Relaxed structures from a DFT study of AlMe3 adsorbed on α-quartz SiO2(0001) with 9.7 F per nm²

They can include metastable forms and reference structures, such as a clean host or a free molecule. Learned potentials proposed many of the starting structures, and made any amorphous part.

A slab (AlC3F14H23O70Si35), relaxed in r2SCAN+rVV10 with the first 56 atoms held:
146
Lattice="12.8783 0 0 -6.4392 11.153 0 0 0 31" pbc="T T F"
O 4.898 0.035 5
H 0.004 0.703 5.009
O 0.299 1.628 5
H 8.283 2.296 5.009
O 8.578 3.221 5
H 3.683 3.89 5.009
O 3.978 4.815 5
H -0.916 5.483 5.009
O -0.621 6.408 5
H 7.363 7.076 5.009
O 7.658 8.001 5
H 2.764 8.669 5.009
O 3.058 9.595 5
H -1.836 10.263 5.009
H 6.634 0.006 5.192
H 2.035 1.599 5.192
H 10.314 3.192 5.192
H 5.714 4.786 5.192
H 1.115 6.379 5.192
H -3.485 7.972 5.192
H 4.794 9.565 5.192
O 7.541 0.274 5.441
O 2.942 1.867 5.441
O -1.658 3.46 5.441
O 6.621 5.053 5.441
O 2.022 6.647 5.441
O -2.578 8.24 5.441
O 5.701 9.833 5.441
Si 4.106 0.968 6.098
Si -0.493 2.562 6.098
Si 7.786 4.155 6.098
Si 3.187 5.748 6.098
Si -1.413 7.341 6.098
Si 6.866 8.935 6.098
Si 2.267 10.528 6.098
O 9.677 0.513 6.697
O 5.077 2.107 6.697
O 0.478 3.7 6.697
O 8.757 5.293 6.697
O 4.157 6.887 6.697
O -0.442 8.48 6.697
O -5.042 10.073 6.697
O -0.869 1.538 7.291
O 7.41 3.131 7.291
O 2.81 4.724 7.291
O -1.789 6.317 7.291
O 6.49 7.911 7.291
O 1.891 9.504 7.291
O -2.709 11.097 7.291
Si 10.744 0.739 7.89
Si 6.144 2.333 7.89
Si 1.545 3.926 7.89
Si -3.054 5.519 7.89
Si 5.224 7.113 7.89
Si 0.625 8.706 7.89
Si -3.974 10.299 7.89
O 6.636 0.922 8.496
O 2.037 2.511 8.486
O 10.322 4.108 8.489
O 5.72 5.701 8.488
O 1.121 7.293 8.489
O -3.478 8.888 8.492
O 4.8 10.48 8.489
O 10.048 1.577 9.087
O 5.446 3.171 9.084
O 0.851 4.762 9.088
O 9.125 6.355 9.086
O 4.525 7.95 9.086
O -0.069 9.538 9.088
O -4.68 11.133 9.082
Si 1.704 1.475 9.681
Si 10.001 3.073 9.688
Si 5.395 4.666 9.686
Si 0.798 6.258 9.689
Si -3.804 7.85 9.688
Si 4.474 9.446 9.688
Si -0.133 11.031 9.686
O 4.827 0.118 10.282
O 0.241 1.74 10.299
O 8.535 3.34 10.306
O 3.933 4.931 10.309
O -0.667 6.522 10.306
O 7.608 8.115 10.303
O 3.007 9.718 10.303
O 7.385 0.075 10.876
O 2.796 1.666 10.857
O -1.789 3.269 10.867
O 6.488 4.863 10.861
O 1.89 6.454 10.865
O -2.714 8.04 10.866
O 5.566 9.64 10.864
Si 4.101 0.949 11.463
Si -0.486 2.558 11.492
Si 7.8 4.169 11.483
Si 3.196 5.752 11.493
Si -1.405 7.339 11.492
Si 6.876 8.938 11.488
Si 2.266 10.53 11.489
O 5.112 2.082 12.018
O 9.672 0.519 12.096
O 0.502 3.679 12.1
O 8.77 5.297 12.1
O 4.173 6.883 12.099
O -0.431 8.476 12.095
O -5.019 10.069 12.086
O -0.875 1.547 12.686
O 7.408 3.158 12.684
O 2.814 4.743 12.691
O -1.784 6.331 12.691
O 6.493 7.935 12.69
O 1.888 9.523 12.689
O -2.708 11.127 12.691
Si 10.796 0.656 13.244
Si 6.19 2.265 13.187
Si 5.293 7.036 13.249
Si 0.685 8.625 13.248
Si -3.911 10.225 13.248
Si 1.617 3.841 13.253
Si -2.989 5.439 13.252
F 10.449 4.022 13.642
F 5.87 5.624 13.639
F 1.253 7.214 13.645
F -3.337 8.818 13.648
F 4.917 10.391 13.63
F 6.723 0.893 13.719
F 2.203 2.437 13.653
F 5.432 2.98 14.385
F 10.172 1.282 14.53
F 0.975 4.468 14.529
F 9.259 6.073 14.531
F 4.664 7.66 14.534
F 0.054 9.264 14.524
F -4.562 10.857 14.517
H 5.305 0.332 16.117
H 3.691 1.059 16.124
H 7.935 2.333 16.063
H 7.707 4.08 16.204
H 3.296 4.289 16.333
H 4.706 5.352 16.402
C 4.674 1.081 16.606
Al 5.448 2.883 16.563
C 7.397 3.113 16.615
C 4.274 4.432 16.807
H 4.515 0.723 17.629
H 7.791 3.077 17.636
H 4.067 4.63 17.864

A slab (AlC3F14H23O70Si35), relaxed in r2SCAN+rVV10 with the first 56 atoms held:
146
Lattice="12.8783 0 0 -6.4392 11.153 0 0 0 31" pbc="T T F"
O 4.898 0.035 5
H 0.004 0.703 5.009
O 0.299 1.628 5
H 8.283 2.296 5.009
O 8.578 3.221 5
H 3.683 3.89 5.009
O 3.978 4.815 5
H -0.916 5.483 5.009
O -0.621 6.408 5
H 7.363 7.076 5.009
O 7.658 8.001 5
H 2.764 8.669 5.009
O 3.058 9.595 5
H -1.836 10.263 5.009
H 6.634 0.006 5.192
H 2.035 1.599 5.192
H 10.314 3.192 5.192
H 5.714 4.786 5.192
H 1.115 6.379 5.192
H -3.485 7.972 5.192
H 4.794 9.565 5.192
O 7.541 0.274 5.441
O 2.942 1.867 5.441
O -1.658 3.46 5.441
O 6.621 5.053 5.441
O 2.022 6.647 5.441
O -2.578 8.24 5.441
O 5.701 9.833 5.441
Si 4.106 0.968 6.098
Si -0.493 2.562 6.098
Si 7.786 4.155 6.098
Si 3.187 5.748 6.098
Si -1.413 7.341 6.098
Si 6.866 8.935 6.098
Si 2.267 10.528 6.098
O 9.677 0.513 6.697
O 5.077 2.107 6.697
O 0.478 3.7 6.697
O 8.757 5.293 6.697
O 4.157 6.887 6.697
O -0.442 8.48 6.697
O -5.042 10.073 6.697
O -0.869 1.538 7.291
O 7.41 3.131 7.291
O 2.81 4.724 7.291
O -1.789 6.317 7.291
O 6.49 7.911 7.291
O 1.891 9.504 7.291
O -2.709 11.097 7.291
Si 10.744 0.739 7.89
Si 6.144 2.333 7.89
Si 1.545 3.926 7.89
Si -3.054 5.519 7.89
Si 5.224 7.113 7.89
Si 0.625 8.706 7.89
Si -3.974 10.299 7.89
O 6.638 0.921 8.49
O 2.037 2.515 8.497
O 10.316 4.105 8.486
O 5.721 5.702 8.49
O 1.121 7.295 8.489
O -3.478 8.887 8.489
O 4.802 10.482 8.493
O 10.038 1.573 9.082
O 5.448 3.171 9.087
O 0.847 4.765 9.084
O 9.13 6.355 9.088
O 4.526 7.949 9.086
O -0.074 9.544 9.086
O -4.668 11.131 9.088
Si 1.708 1.471 9.687
Si 9.983 3.068 9.681
Si 5.401 4.666 9.689
Si 0.796 6.259 9.687
Si -3.8 7.851 9.689
Si 4.476 9.444 9.689
Si -0.125 11.039 9.689
O 4.848 0.157 10.305
O 0.229 1.711 10.283
O 8.521 3.334 10.3
O 3.935 4.933 10.308
O -0.666 6.524 10.31
O 7.613 8.114 10.307
O 3.01 9.709 10.306
O 7.407 0.08 10.864
O 2.787 1.668 10.877
O -1.803 3.258 10.857
O 6.489 4.863 10.867
O 1.889 6.455 10.862
O -2.709 8.047 10.866
O 5.567 9.633 10.867
Si 4.106 0.97 11.491
Si -0.497 2.542 11.464
Si 7.793 4.152 11.493
Si 3.201 5.762 11.485
Si -1.403 7.345 11.495
Si 6.875 8.932 11.493
Si 2.277 10.532 11.49
O 0.513 3.675 12.019
O 9.698 0.511 12.089
O 5.073 2.111 12.097
O 8.779 5.274 12.101
O 4.171 6.89 12.101
O -0.425 8.476 12.101
O -5.029 10.068 12.098
O -0.867 1.566 12.691
O 7.404 3.141 12.686
O 2.808 4.751 12.687
O -1.785 6.335 12.692
O 6.495 7.924 12.693
O 1.893 9.529 12.692
O -2.712 11.117 12.692
Si 10.808 0.666 13.249
Si 6.199 2.248 13.245
Si 1.589 3.862 13.19
Si -3.913 10.216 13.25
Si -2.983 5.434 13.253
Si 5.29 7.032 13.254
Si 0.692 8.631 13.252
F 6.761 0.83 13.628
F 5.85 5.616 13.645
F 1.271 7.221 13.645
F -3.344 8.806 13.646
F 4.942 10.41 13.649
F 2.117 2.491 13.729
F 10.48 4.029 13.652
F 0.827 4.582 14.384
F 10.161 1.298 14.52
F 5.575 2.873 14.531
F 9.257 6.061 14.532
F 4.66 7.667 14.532
F 0.062 9.258 14.534
F -4.543 10.853 14.528
H 3.36 3.889 16.063
H 3.166 5.647 16.106
H 0.681 1.975 16.154
H -0.918 2.73 16.193
H -1.192 6.015 16.27
H 0.241 7.027 16.473
Al 0.89 4.524 16.564
C 2.844 4.71 16.574
C 0.076 2.741 16.651
C -0.241 6.105 16.809
H 3.251 4.727 17.59
H -0.062 2.399 17.682
H -0.509 6.261 17.859

A slab (AlC3F14H23O70Si35), relaxed in r2SCAN+rVV10 with the first 56 atoms held:
146
Lattice="12.8783 0 0 -6.4392 11.153 0 0 0 31" pbc="T T F"
O 4.898 0.035 5
H 0.004 0.703 5.009
O 0.299 1.628 5
H 8.283 2.296 5.009
O 8.578 3.221 5
H 3.683 3.89 5.009
O 3.978 4.815 5
H -0.916 5.483 5.009
O -0.621 6.408 5
H 7.363 7.076 5.009
O 7.658 8.001 5
H 2.764 8.669 5.009
O 3.058 9.595 5
H -1.836 10.263 5.009
H 6.634 0.006 5.192
H 2.035 1.599 5.192
H 10.314 3.192 5.192
H 5.714 4.786 5.192
H 1.115 6.379 5.192
H -3.485 7.972 5.192
H 4.794 9.565 5.192
O 7.541 0.274 5.441
O 2.942 1.867 5.441
O -1.658 3.46 5.441
O 6.621 5.053 5.441
O 2.022 6.647 5.441
O -2.578 8.24 5.441
O 5.701 9.833 5.441
Si 4.106 0.968 6.098
Si -0.493 2.562 6.098
Si 7.786 4.155 6.098
Si 3.187 5.748 6.098
Si -1.413 7.341 6.098
Si 6.866 8.935 6.098
Si 2.267 10.528 6.098
O 9.677 0.513 6.697
O 5.077 2.107 6.697
O 0.478 3.7 6.697
O 8.757 5.293 6.697
O 4.157 6.887 6.697
O -0.442 8.48 6.697
O -5.042 10.073 6.697
O -0.869 1.538 7.291
O 7.41 3.131 7.291
O 2.81 4.724 7.291
O -1.789 6.317 7.291
O 6.49 7.911 7.291
O 1.891 9.504 7.291
O -2.709 11.097 7.291
Si 10.744 0.739 7.89
Si 6.144 2.333 7.89
Si 1.545 3.926 7.89
Si -3.054 5.519 7.89
Si 5.224 7.113 7.89
Si 0.625 8.706 7.89
Si -3.974 10.299 7.89
O 6.635 0.919 8.486
O 2.043 2.515 8.489
O 10.319 4.108 8.489
O 5.72 5.701 8.489
O 1.121 7.295 8.492
O -3.48 8.887 8.489
O 4.796 10.481 8.498
O 10.046 1.578 9.084
O 5.45 3.17 9.088
O 0.847 4.762 9.086
O 9.125 6.357 9.086
O 4.53 7.944 9.088
O -0.081 9.54 9.082
O -4.67 11.137 9.087
Si 1.722 1.48 9.688
Si 9.994 3.072 9.687
Si 5.399 4.666 9.689
Si 0.796 6.257 9.689
Si -3.805 7.852 9.688
Si 4.466 9.438 9.688
Si -0.136 11.035 9.681
O 4.84 0.146 10.3
O 0.257 1.747 10.307
O 8.533 3.336 10.311
O 3.934 4.929 10.308
O -0.671 6.52 10.304
O 7.607 8.124 10.304
O 2.986 9.675 10.285
O 7.395 0.072 10.858
O 2.81 1.677 10.867
O -1.791 3.268 10.862
O 6.49 4.861 10.865
O 1.886 6.447 10.867
O -2.712 8.047 10.863
O 5.545 9.634 10.878
Si 4.114 0.965 11.492
Si -0.478 2.575 11.484
Si 7.797 4.159 11.495
Si 3.195 5.747 11.493
Si -1.402 7.346 11.488
Si 6.866 8.937 11.49
Si 2.261 10.509 11.464
O 9.713 0.489 12.014
O 5.102 2.087 12.098
O 0.492 3.703 12.101
O 8.775 5.29 12.1
O 4.168 6.883 12.098
O -0.416 8.476 12.082
O -5.046 10.079 12.096
O -0.87 1.563 12.685
O 7.414 3.151 12.694
O 2.815 4.738 12.692
O -1.786 6.346 12.693
O 6.487 7.931 12.692
O 1.891 9.539 12.696
O -2.715 11.109 12.687
Si 10.784 0.679 13.189
Si 5.285 7.032 13.25
Si 0.688 8.634 13.248
Si -3.922 10.217 13.244
Si 6.215 2.25 13.253
Si 1.611 3.846 13.253
Si -2.987 5.447 13.252
F 2.172 2.43 13.644
F 10.472 4.037 13.646
F 5.854 5.621 13.646
F 1.264 7.228 13.65
F -3.36 8.8 13.629
F 6.8 0.846 13.655
F 4.868 10.463 13.736
F 10.021 1.408 14.375
F 5.572 2.877 14.528
F 0.98 4.48 14.532
F 9.259 6.074 14.532
F 4.655 7.669 14.528
F 0.031 9.263 14.515
F -4.547 10.843 14.53
H 12.479 0.627 16.149
H -0.544 2.389 16.143
H 3.312 9.955 16.113
H 1.731 10.75 16.118
H 8.007 2.907 16.167
H 9.448 3.865 16.514
Al 10.015 1.339 16.554
C 11.973 1.473 16.624
C 2.713 10.731 16.602
C 8.917 2.946 16.776
H 2.54 10.381 17.625
H -0.53 1.506 17.652
H 8.575 3.07 17.809

A slab (AlC3F14H23O70Si35), relaxed in r2SCAN+rVV10 with the first 56 atoms held:
146
Lattice="12.8783 0 0 -6.4392 11.153 0 0 0 31" pbc="T T F"
O 4.898 0.035 5
H 0.004 0.703 5.009
O 0.299 1.628 5
H 8.283 2.296 5.009
O 8.578 3.221 5
H 3.683 3.89 5.009
O 3.978 4.815 5
H -0.916 5.483 5.009
O -0.621 6.408 5
H 7.363 7.076 5.009
O 7.658 8.001 5
H 2.764 8.669 5.009
O 3.058 9.595 5
H -1.836 10.263 5.009
H 6.634 0.006 5.192
H 2.035 1.599 5.192
H 10.314 3.192 5.192
H 5.714 4.786 5.192
H 1.115 6.379 5.192
H -3.485 7.972 5.192
H 4.794 9.565 5.192
O 7.541 0.274 5.441
O 2.942 1.867 5.441
O -1.658 3.46 5.441
O 6.621 5.053 5.441
O 2.022 6.647 5.441
O -2.578 8.24 5.441
O 5.701 9.833 5.441
Si 4.106 0.968 6.098
Si -0.493 2.562 6.098
Si 7.786 4.155 6.098
Si 3.187 5.748 6.098
Si -1.413 7.341 6.098
Si 6.866 8.935 6.098
Si 2.267 10.528 6.098
O 9.677 0.513 6.697
O 5.077 2.107 6.697
O 0.478 3.7 6.697
O 8.757 5.293 6.697
O 4.157 6.887 6.697
O -0.442 8.48 6.697
O -5.042 10.073 6.697
O -0.869 1.538 7.291
O 7.41 3.131 7.291
O 2.81 4.724 7.291
O -1.789 6.317 7.291
O 6.49 7.911 7.291
O 1.891 9.504 7.291
O -2.709 11.097 7.291
Si 10.744 0.739 7.89
Si 6.144 2.333 7.89
Si 1.545 3.926 7.89
Si -3.054 5.519 7.89
Si 5.224 7.113 7.89
Si 0.625 8.706 7.89
Si -3.974 10.299 7.89
O 6.638 0.922 8.491
O 2.039 2.515 8.496
O 10.316 4.104 8.485
O 5.719 5.702 8.492
O 1.121 7.295 8.489
O -3.477 8.886 8.488
O 4.802 10.482 8.492
O 10.037 1.573 9.082
O 5.448 3.171 9.087
O 0.847 4.764 9.084
O 9.13 6.355 9.088
O 4.525 7.949 9.085
O -0.073 9.544 9.086
O -4.668 11.131 9.088
Si 1.709 1.472 9.686
Si 9.983 3.068 9.68
Si 5.399 4.666 9.691
Si 0.796 6.259 9.687
Si -3.8 7.851 9.688
Si 4.477 9.444 9.689
Si -0.125 11.039 9.689
O 4.848 0.157 10.305
O 0.229 1.712 10.28
O 8.52 3.335 10.299
O 3.935 4.931 10.314
O -0.666 6.524 10.309
O 7.613 8.115 10.304
O 3.012 9.711 10.307
O 7.407 0.08 10.864
O 2.787 1.668 10.877
O -1.804 3.258 10.857
O 6.489 4.863 10.868
O 1.889 6.457 10.862
O -2.71 8.046 10.866
O 5.567 9.633 10.867
Si 4.106 0.97 11.491
Si -0.497 2.542 11.461
Si 7.793 4.152 11.493
Si 3.199 5.762 11.489
Si -1.403 7.344 11.494
Si 6.876 8.93 11.492
Si 2.277 10.532 11.492
O 0.512 3.675 12.018
O 9.696 0.511 12.095
O 5.074 2.11 12.098
O 8.779 5.274 12.101
O 4.168 6.89 12.106
O -0.426 8.476 12.101
O -5.029 10.066 12.097
O -0.865 1.563 12.687
O 7.405 3.14 12.686
O 2.8 4.756 12.692
O -1.784 6.334 12.691
O 6.497 7.919 12.688
O 1.893 9.526 12.691
O -2.712 11.116 12.692
Si 10.812 0.663 13.248
Si 6.201 2.245 13.244
Si 1.583 3.861 13.193
Si -2.982 5.433 13.252
Si 5.289 7.035 13.257
Si 0.692 8.629 13.252
Si -3.913 10.215 13.25
F 6.765 0.827 13.624
F 10.48 4.027 13.65
F 1.268 7.218 13.645
F -3.342 8.805 13.646
F 4.946 10.406 13.644
F 2.117 2.49 13.727
F 5.844 5.62 13.655
F 0.81 4.566 14.389
F 10.178 1.295 14.526
F 5.581 2.866 14.534
F 9.26 6.059 14.532
F 4.665 7.686 14.53
F 0.063 9.257 14.534
F -4.544 10.851 14.528
H 3.488 4.123 15.87
H 3.19 5.867 15.907
H 0.961 2.044 16.325
H -1.138 5.991 16.335
H -0.677 2.703 16.403
C 2.965 4.921 16.41
H 0.239 7.088 16.463
Al 1.03 4.623 16.566
C 0.338 2.804 16.805
C -0.173 6.145 16.831
H 3.45 4.978 17.391
H 0.272 2.525 17.861
H -0.407 6.301 17.89

A slab (AlC3F14H23O70Si35), relaxed in r2SCAN+rVV10 with the first 56 atoms held:
146
Lattice="12.8783 0 0 -6.4392 11.153 0 0 0 31" pbc="T T F"
O 4.898 0.035 5
H 0.004 0.703 5.009
O 0.299 1.628 5
H 8.283 2.296 5.009
O 8.578 3.221 5
H 3.683 3.89 5.009
O 3.978 4.815 5
H -0.916 5.483 5.009
O -0.621 6.408 5
H 7.363 7.076 5.009
O 7.658 8.001 5
H 2.764 8.669 5.009
O 3.058 9.595 5
H -1.836 10.263 5.009
H 6.634 0.006 5.192
H 2.035 1.599 5.192
H 10.314 3.192 5.192
H 5.714 4.786 5.192
H 1.115 6.379 5.192
H -3.485 7.972 5.192
H 4.794 9.565 5.192
O 7.541 0.274 5.441
O 2.942 1.867 5.441
O -1.658 3.46 5.441
O 6.621 5.053 5.441
O 2.022 6.647 5.441
O -2.578 8.24 5.441
O 5.701 9.833 5.441
Si 4.106 0.968 6.098
Si -0.493 2.562 6.098
Si 7.786 4.155 6.098
Si 3.187 5.748 6.098
Si -1.413 7.341 6.098
Si 6.866 8.935 6.098
Si 2.267 10.528 6.098
O 9.677 0.513 6.697
O 5.077 2.107 6.697
O 0.478 3.7 6.697
O 8.757 5.293 6.697
O 4.157 6.887 6.697
O -0.442 8.48 6.697
O -5.042 10.073 6.697
O -0.869 1.538 7.291
O 7.41 3.131 7.291
O 2.81 4.724 7.291
O -1.789 6.317 7.291
O 6.49 7.911 7.291
O 1.891 9.504 7.291
O -2.709 11.097 7.291
Si 10.744 0.739 7.89
Si 6.144 2.333 7.89
Si 1.545 3.926 7.89
Si -3.054 5.519 7.89
Si 5.224 7.113 7.89
Si 0.625 8.706 7.89
Si -3.974 10.299 7.89
O 6.632 0.921 8.496
O 2.049 2.517 8.49
O 10.321 4.107 8.487
O 5.725 5.702 8.487
O 1.123 7.294 8.487
O -3.486 8.884 8.488
O 4.8 10.482 8.496
O 10.05 1.578 9.088
O 5.446 3.171 9.085
O 0.849 4.761 9.088
O 9.119 6.349 9.083
O 4.529 7.948 9.088
O -0.077 9.539 9.084
O -4.672 11.14 9.084
Si 1.721 1.482 9.689
Si 10 3.074 9.688
Si 5.396 4.666 9.684
Si 0.794 6.258 9.683
Si -3.814 7.845 9.681
Si 4.474 9.443 9.691
Si -0.134 11.032 9.689
O 4.839 0.134 10.31
O 0.261 1.769 10.306
O 8.534 3.338 10.308
O 3.93 4.939 10.294
O -0.673 6.522 10.294
O 7.595 8.099 10.294
O 3.003 9.697 10.3
O 7.395 0.066 10.867
O 2.806 1.669 10.873
O -1.788 3.281 10.863
O 6.482 4.856 10.867
O 1.88 6.455 10.865
O -2.72 8.036 10.852
O 5.56 9.633 10.876
Si 4.106 0.952 11.499
Si -0.491 2.564 11.497
Si 7.791 4.155 11.49
Si 3.189 5.747 11.482
Si -1.414 7.337 11.479
Si 6.878 8.93 11.483
Si 2.266 10.513 11.486
O 9.679 0.488 12.092
O 5.093 2.087 12.093
O 8.758 5.292 12.103
O 4.162 6.881 12.098
O -0.439 8.471 12.087
O -5.003 10.043 12.08
O 0.471 3.684 12.153
O 11.983 1.523 12.652
O 7.409 3.146 12.69
O 2.81 4.731 12.672
O -1.783 6.321 12.676
O 6.489 7.93 12.693
O 1.886 9.504 12.687
O -2.717 11.116 12.71
Si 6.212 2.237 13.238
Si -2.987 5.431 13.239
Si 5.285 7.029 13.24
Si 0.677 8.615 13.237
Si 10.762 0.699 13.266
Si 1.606 3.863 13.277
Si -3.901 10.17 13.271
F -3.264 8.741 13.543
F 6.787 0.829 13.643
F 10.453 4.018 13.635
F 5.85 5.618 13.648
F 1.239 7.204 13.646
F 2.206 2.467 13.699
F 4.889 10.47 13.771
F 10.045 1.375 14.478
F 5.578 2.853 14.529
F 9.277 6.06 14.533
F 4.666 7.663 14.53
F 0.046 9.246 14.522
H 1.162 0.485 14.552
F 1.042 4.556 14.557
C -4.666 10.773 14.822
H -5.301 9.994 15.248
F -0.256 2.134 15.279
H -3.897 11.059 15.544
H 2.722 2.535 16.515
Al 0.408 1.476 16.665
H 5.254 10.639 16.741
C 2.006 2.351 17.32
C 12.247 0.062 17.486
H 1.763 3.332 17.742
H 2.517 1.783 18.1
H 6.422 10.521 18.065
H 11.505 0.475 18.177

A slab (AlC3F14H23O70Si35), relaxed in r2SCAN+rVV10 with the first 56 atoms held:
146
Lattice="12.8783 0 0 -6.4392 11.153 0 0 0 31" pbc="T T F"
O 4.898 0.035 5
H 0.004 0.703 5.009
O 0.299 1.628 5
H 8.283 2.296 5.009
O 8.578 3.221 5
H 3.683 3.89 5.009
O 3.978 4.815 5
H -0.916 5.483 5.009
O -0.621 6.408 5
H 7.363 7.076 5.009
O 7.658 8.001 5
H 2.764 8.669 5.009
O 3.058 9.595 5
H -1.836 10.263 5.009
H 6.634 0.006 5.192
H 2.035 1.599 5.192
H 10.314 3.192 5.192
H 5.714 4.786 5.192
H 1.115 6.379 5.192
H -3.485 7.972 5.192
H 4.794 9.565 5.192
O 7.541 0.274 5.441
O 2.942 1.867 5.441
O -1.658 3.46 5.441
O 6.621 5.053 5.441
O 2.022 6.647 5.441
O -2.578 8.24 5.441
O 5.701 9.833 5.441
Si 4.106 0.968 6.098
Si -0.493 2.562 6.098
Si 7.786 4.155 6.098
Si 3.187 5.748 6.098
Si -1.413 7.341 6.098
Si 6.866 8.935 6.098
Si 2.267 10.528 6.098
O 9.677 0.513 6.697
O 5.077 2.107 6.697
O 0.478 3.7 6.697
O 8.757 5.293 6.697
O 4.157 6.887 6.697
O -0.442 8.48 6.697
O -5.042 10.073 6.697
O -0.869 1.538 7.291
O 7.41 3.131 7.291
O 2.81 4.724 7.291
O -1.789 6.317 7.291
O 6.49 7.911 7.291
O 1.891 9.504 7.291
O -2.709 11.097 7.291
Si 10.744 0.739 7.89
Si 6.144 2.333 7.89
Si 1.545 3.926 7.89
Si -3.054 5.519 7.89
Si 5.224 7.113 7.89
Si 0.625 8.706 7.89
Si -3.974 10.299 7.89
O 6.631 0.92 8.494
O 2.04 2.515 8.492
O 10.32 4.107 8.491
O 5.72 5.702 8.493
O 1.123 7.293 8.485
O -3.482 8.884 8.482
O 4.801 10.48 8.486
O 10.044 1.576 9.087
O 5.452 3.17 9.087
O 0.848 4.761 9.086
O 9.121 6.353 9.083
O 4.531 7.951 9.089
O -0.071 9.54 9.088
O -4.671 11.135 9.086
Si 1.721 1.476 9.691
Si 9.994 3.072 9.689
Si 5.396 4.663 9.687
Si 0.794 6.258 9.681
Si -3.8 7.85 9.683
Si 4.487 9.447 9.688
Si -0.132 11.035 9.691
O 4.845 0.135 10.317
O 0.254 1.741 10.307
O 8.531 3.345 10.31
O 3.922 4.916 10.293
O -0.668 6.516 10.299
O 7.617 8.115 10.309
O 3.023 9.711 10.312
O -2.696 8.042 10.842
O 7.406 0.077 10.863
O 2.809 1.671 10.868
O -1.792 3.261 10.866
O 6.475 4.861 10.877
O 1.885 6.455 10.859
O 5.583 9.653 10.857
Si 4.105 0.951 11.507
Si -0.482 2.561 11.489
Si 7.791 4.16 11.495
Si 3.191 5.743 11.47
Si -1.404 7.336 11.485
Si 6.899 8.962 11.486
Si 2.275 10.533 11.487
O 9.686 0.518 12.096
O 5.093 2.096 12.086
O 0.494 3.695 12.096
O 8.756 5.298 12.109
O 4.184 6.875 12.057
O -0.414 8.46 12.091
O -5.004 10.073 12.105
O -0.863 1.558 12.697
O 7.405 3.152 12.694
O 2.814 4.756 12.69
O -1.78 6.316 12.676
O 6.481 7.951 12.683
O 1.899 9.527 12.693
O -2.716 11.128 12.72
Si 10.808 0.659 13.241
Si 6.203 2.247 13.24
Si 1.608 3.863 13.245
Si -2.988 5.435 13.247
Si 5.293 7.043 13.202
Si 0.696 8.623 13.241
Si -3.898 10.183 13.311
F -3.248 8.743 13.503
F 6.78 0.842 13.649
F 10.451 4.011 13.622
F 4.94 10.394 13.625
F 2.181 2.459 13.668
F 5.806 5.658 13.717
F 1.286 7.222 13.652
F 4.508 7.713 14.438
F 10.19 1.27 14.538
F 5.565 2.877 14.521
F 0.974 4.5 14.523
F 9.29 6.052 14.546
F 0.065 9.248 14.527
H 1.178 0.443 14.76
C -4.615 10.729 14.891
H -5.195 9.902 15.307
F 6.779 7.808 15.649
H -3.83 10.992 15.603
Al 5.261 7.888 16.376
H 5.25 10.46 16.404
H 4.938 5.355 16.514
H 3.613 9.831 16.532
C 4.647 9.668 16.854
H 3.478 6.187 17.052
C 4.572 6.216 17.08
H 4.658 9.832 17.935
H 4.859 6.054 18.123
